Relaxed crystal structures

MgIn (Fd-3m), relaxed in r2SCAN:
{"group": "Fd-3m", "origin": 2, "cell": {"a": 9.086}, "sites": [["Mg", "16c", 0, 0, 0], ["In", "16d", 0.5, 0.5, 0.5]]}

Cu2In3Sn (Fmm2), relaxed in PBEsol:
{"group": "Fmm2", "cell": {"a": 5.341, "b": 9.223, "c": 9.407}, "sites": [["Cu", "8b", 0.25, 0.25, 0.25], ["Sn", "4a", 0, 0, 0.1608], ["In", "4a", 0, 0, 0.838], ["In", "8c", 0, 0.3373, -0.0006]]}

AgZnIn4 (I422), relaxed in r2SCAN:
{"group": "I422", "cell": {"a": 6.941, "c": 5.512}, "sites": [["Ag", "2a", 0, 0, 0], ["Zn", "2b", 0, 0, 0.5], ["In", "8j", 0.1555, 0.6555, 0.25]]}

Ag2ZnIn7 (I4/mmm), relaxed in r2SCAN:
{"group": "I4/mmm", "cell": {"a": 9.571, "c": 10.365}, "sites": [["Ag", "8i", 0.3499, 0, 0], ["Zn", "4e", 0, 0, 0.3204], ["In", "4d", 0, 0.5, 0.25], ["In", "8j", 0.2666, 0.5, 0], ["In", "16m", 0.1681, 0.1681, 0.1592]]}

CuAg2In7 (I4/mmm), no spin, relaxed in r2SCAN:
{"group": "I4/mmm", "cell": {"a": 9.706, "c": 9.706}, "sites": [["Ag", "8i", 0.3409, 0, 0], ["Cu", "4e", 0, 0, 0.3519], ["In", "4d", 0, 0.5, 0.25], ["In", "8j", 0.2584, 0.5, 0], ["In", "16m", 0.1594, 0.1594, 0.1759]]}

AgZnIn4 (P4/nbm), relaxed in r2SCAN:
{"group": "P4/nbm", "origin": 2, "cell": {"a": 6.945, "c": 5.508}, "sites": [["Ag", "2a", 0.25, 0.25, 0], ["Zn", "2b", 0.25, 0.25, 0.5], ["In", "8m", 0.4054, 0.5946, 0.2519]]}

CdIn (I41/a), relaxed in r2SCAN:
{"group": "I4_1/a", "origin": 2, "cell": {"a": 13.355, "c": 4.588}, "sites": [["Cd", "16f", 0.0672, 0.8393, 0.1302], ["In", "16f", 0.1, 0.982, 0.6712]]}

MgIn (I41/a), no spin, relaxed in r2SCAN:
{"group": "I4_1/a", "origin": 2, "cell": {"a": 11.514, "c": 5.787}, "sites": [["Mg", "16f", 0.0674, 0.8767, 0.1089], ["In", "16f", 0.1032, 0.9458, 0.6242]]}

Ag3In8Ga (P422), relaxed in r2SCAN:
{"group": "P422", "cell": {"a": 6.961, "c": 5.609}, "sites": [["Ga", "1a", 0, 0, 0], ["Ag", "1b", 0, 0, 0.5], ["Ag", "1c", 0.5, 0.5, 0], ["Ag", "1d", 0.5, 0.5, 0.5], ["In", "8p", 0.1556, 0.6527, 0.25]]}

Ag5In12Sn (I422), relaxed in r2SCAN:
{"group": "I422", "cell": {"a": 6.986, "c": 17.168}, "sites": [["Sn", "2a", 0, 0, 0], ["Ag", "4e", 0, 0, 0.1669], ["Ag", "4e", 0, 0, 0.3302], ["Ag", "2b", 0, 0, 0.5], ["In", "8j", 0.1556, 0.6556, 0.25], ["In", "16k", 0.1618, 0.3609, 0.0879]]}

Ag3In8Ga (P422), relaxed in PBEsol:
{"group": "P422", "cell": {"a": 6.902, "c": 5.551}, "sites": [["Ga", "1a", 0, 0, 0], ["Ag", "1b", 0, 0, 0.5], ["Ag", "1c", 0.5, 0.5, 0], ["Ag", "1d", 0.5, 0.5, 0.5], ["In", "8p", 0.156, 0.6525, 0.2506]]}

Ag3In8Ga (Pm-3m), relaxed in r2SCAN:
{"group": "Pm-3m", "cell": {"a": 6.631}, "sites": [["Ag", "3c", 0, 0.5, 0.5], ["In", "8g", 0.2512, 0.2512, 0.2512], ["Ga", "1a", 0, 0, 0]]}

Ag3In8Ga (I4/mmm), relaxed in r2SCAN:
{"group": "I4/mmm", "cell": {"a": 6.612, "c": 13.32}, "sites": [["Ga", "2a", 0, 0, 0], ["Ag", "2b", 0, 0, 0.5], ["Ag", "4d", 0, 0.5, 0.25], ["In", "16m", 0.2509, 0.2509, 0.1249]]}

Ag3In8Ga (C2), relaxed in r2SCAN:
{"group": "C2", "cell": {"a": 6.789, "b": 12.237, "c": 6.745, "beta": 89.72}, "sites": [["Ga", "2a", 0, 0.118, 0], ["Ag", "2a", 0, 0.8909, 0], ["Ag", "2b", 0, 0.6171, 0.5], ["Ag", "2b", 0, 0.378, 0.5], ["In", "4c", 0.3543, -0.0014, 0.158], ["In", "4c", 0.1563, 0.0013, 0.6449], ["In", "4c", 0.2551, 0.2511, 0.2491], ["In", "4c", 0.7453, 0.2511, 0.25]]}

AgIn2 (Cmce), no spin, relaxed in r2SCAN:
{"group": "Cmce", "cell": {"a": 12.599, "b": 6.482, "c": 6.832}, "sites": [["Ag", "8d", 0.1169, 0, 0], ["In", "8e", 0.25, 0.249, 0.25], ["In", "8f", 0, 0.1531, 0.3384]]}

Ag3In8Ga (C2), relaxed in PBEsol:
{"group": "C2", "cell": {"a": 6.74, "b": 12.134, "c": 6.684, "beta": 89.76}, "sites": [["Ga", "2a", 0, 0.118, 0], ["Ag", "2a", 0, 0.891, 0], ["Ag", "2b", 0, 0.6161, 0.5], ["Ag", "2b", 0, 0.3779, 0.5], ["In", "4c", 0.3538, -0.0018, 0.1575], ["In", "4c", 0.1566, 0.0008, 0.6448], ["In", "4c", 0.2528, 0.2508, 0.2493], ["In", "4c", 0.7417, 0.2511, 0.2509]]}
